Relaxed structures from a DFT study of interstitial O in amorphous Ga-Zn oxide (Ga:Zn = 2:1)

They can include metastable forms and reference structures, such as a clean host or a free molecule. Learned potentials proposed many of the starting structures, and made any amorphous part.

A periodic cell (Ga48O97Zn24, charge -2), relaxed in HSE06:
169
Lattice="12.8389 0 0 0 12.8389 0 0 0 12.8389" pbc="T T T"
O 1.409 4.047 0.031
Zn 9.189 7.844 0.11
Ga 12.415 4.046 0.243
O 11.234 10.774 0.18
Zn 4.442 8.211 0.271
O 11.845 2.24 0.382
O 0.675 12.549 0.351
O 5.227 12.247 0.515
O 4.734 6.33 0.636
O 5.843 9.554 0.695
Zn 2.807 2.884 0.848
O 6.847 4.578 0.776
Ga 10.101 1.422 0.856
Zn 3.374 11.299 0.872
O 9.258 12.526 0.924
O 7.582 7.613 1.226
Ga 7.25 2.844 1.308
O 3.132 9.257 1.263
Ga 12.821 1.019 1.411
Ga 11.822 6.683 1.415
O 10.7 8.113 1.455
O 9.035 2.724 1.616
Ga 1.377 8.848 1.7
Ga 11.302 9.843 1.746
O 11.663 4.858 1.765
Ga 7.324 5.956 1.93
O 1.42 1.933 2.036
O 0.629 7.168 2.145
O 3.946 3.843 2.186
Ga 6.969 9.066 2.17
Ga 4.311 5.675 2.283
O 7.424 10.875 2.345
O 11.239 0.836 2.405
O 0.193 10.162 2.364
Zn 5.779 11.906 2.457
Zn 10.092 4.059 2.63
Ga 8.982 11.786 2.617
O 8.966 5.654 2.686
O 3.846 11.506 2.804
O 6.442 2.395 2.925
O 10.231 10.544 3.04
O 5.944 5.882 3.146
Zn 3.881 9.487 3.111
O 3.147 6.658 3.211
Ga 1.437 6.12 3.45
O 5.637 8.962 3.525
Ga 4.826 3.025 3.6
Ga 1.844 2.484 3.681
O 8.755 0.382 3.793
O 2.111 9.182 3.763
O 1.455 4.33 3.876
O 8.17 8.372 3.897
O 3.52 1.716 4.003
O 5.717 0.014 4.13
Ga 10.466 1.276 4.053
Ga 9.071 6.757 4.146
Ga 0.938 10.593 4.073
Ga 7.109 1.179 4.278
O 10.053 3.022 4.256
Ga 3.641 12.664 4.287
O 1.689 12.252 4.389
O 10.731 7.48 4.488
Zn 10.453 9.48 4.701
Zn 5.473 5.977 5.023
Ga 6.773 8.838 4.984
O 4.947 4.076 5.087
O 0.774 6.724 5.072
O 0.832 2.244 5.167
O 12.357 10.245 5.189
Zn 2.34 7.94 5.306
O 11.392 0.461 5.359
O 8.272 5.562 5.365
Zn 8.713 3.596 5.529
Zn 0.462 0.409 5.639
Ga 0.737 4.031 5.614
O 7.229 2.3 5.688
Ga 11.821 6.677 5.754
O 11.944 4.758 5.854
O 3.84 6.86 6.034
O 6.806 10.353 5.991
O 6.494 7.354 6.094
O 9.716 10.473 6.129
O 3.966 12.151 6.11
O 1.821 9.318 6.51
Zn 10.68 11.99 6.46
Zn 5.683 3.211 6.625
Ga 0.054 9.544 6.808
Ga 5.419 11.188 6.845
O 1.911 4.315 6.971
O 10.271 6.155 6.987
Ga 8.221 6.498 6.986
O 11.994 7.981 7.15
Ga 3.176 5.638 7.205
Zn 5.073 7.949 7.274
Zn 8.316 10.043 7.301
O 1.24 0.189 7.388
O 9.513 3.352 7.361
Ga 3.051 0.093 7.534
Ga 10.933 4.502 7.467
O 8.805 8.157 7.518
O 4.626 9.736 7.609
O 4.393 4.444 7.899
O 3.848 1.658 7.961
Zn 2.741 9.807 8.019
O 12.836 10.636 8.242
O 5.975 12.351 8.157
Ga 10.483 7.695 8.253
O 10.882 12.296 8.329
O 6.521 3.008 8.41
Zn 2.872 3.214 8.416
O 7.626 5.606 8.466
O 2.252 6.529 8.541
O 12.369 4.23 8.558
Ga 8.333 2.956 8.716
Zn 5.577 1.354 8.809
Zn 5.879 4.923 8.999
O 4.915 7.001 8.958
O 2.815 11.666 8.984
Ga 0.791 5.499 9.101
O 7.833 10.514 9.139
Ga 0.894 12.181 9.076
O 8.385 1.198 9.41
O 10.205 6.328 9.495
O 10.456 9.213 9.486
Ga 11.372 10.833 9.481
Ga 10.077 0.496 9.58
Zn 0.101 2.568 9.628
O 11.085 2.017 9.753
O 2.616 9.136 9.841
Ga 6.586 11.735 9.807
O 1.758 3.995 9.889
O 1.117 0.968 10.035
O 12.716 6.754 10.05
Ga 3.296 7.423 9.966
O 8.798 3.943 10.237
Ga 8.513 5.891 10.24
Ga 8.738 9.353 10.232
O 7.789 7.776 10.264
Ga 6.049 7.424 10.387
Ga 3.474 10.624 10.511
O 5.749 0.635 10.593
O 0.027 11.284 10.577
O 10.178 11.848 10.688
O 5.306 10.714 10.755
O 6.409 5.603 10.871
Ga 10.213 3.043 11.012
Ga 11.21 6.091 11.07
O 4.637 8.095 11.237
O 2.411 6.507 11.325
Zn 7.697 1.088 11.378
O 11.518 4.233 11.449
Ga 2.462 4.687 11.499
Zn 0.778 7.619 11.599
O 7.574 11.851 11.604
Zn 1.883 0.437 11.72
O 4.117 4.008 11.844
O 9.478 6.257 11.907
O 2.68 11.419 11.929
O 9.469 1.676 11.96
O 8.889 9.595 12.064
Ga 5.034 0.972 12.289
Ga 9.513 11.346 12.31
Ga 5.497 5.034 12.383
Ga 0.156 10.939 12.37
Ga 6.186 10.929 12.427
O 12.338 6.43 12.542
O 3.322 1.401 12.589
O 0.716 9.182 12.749
O 6.531 1.927 12.77
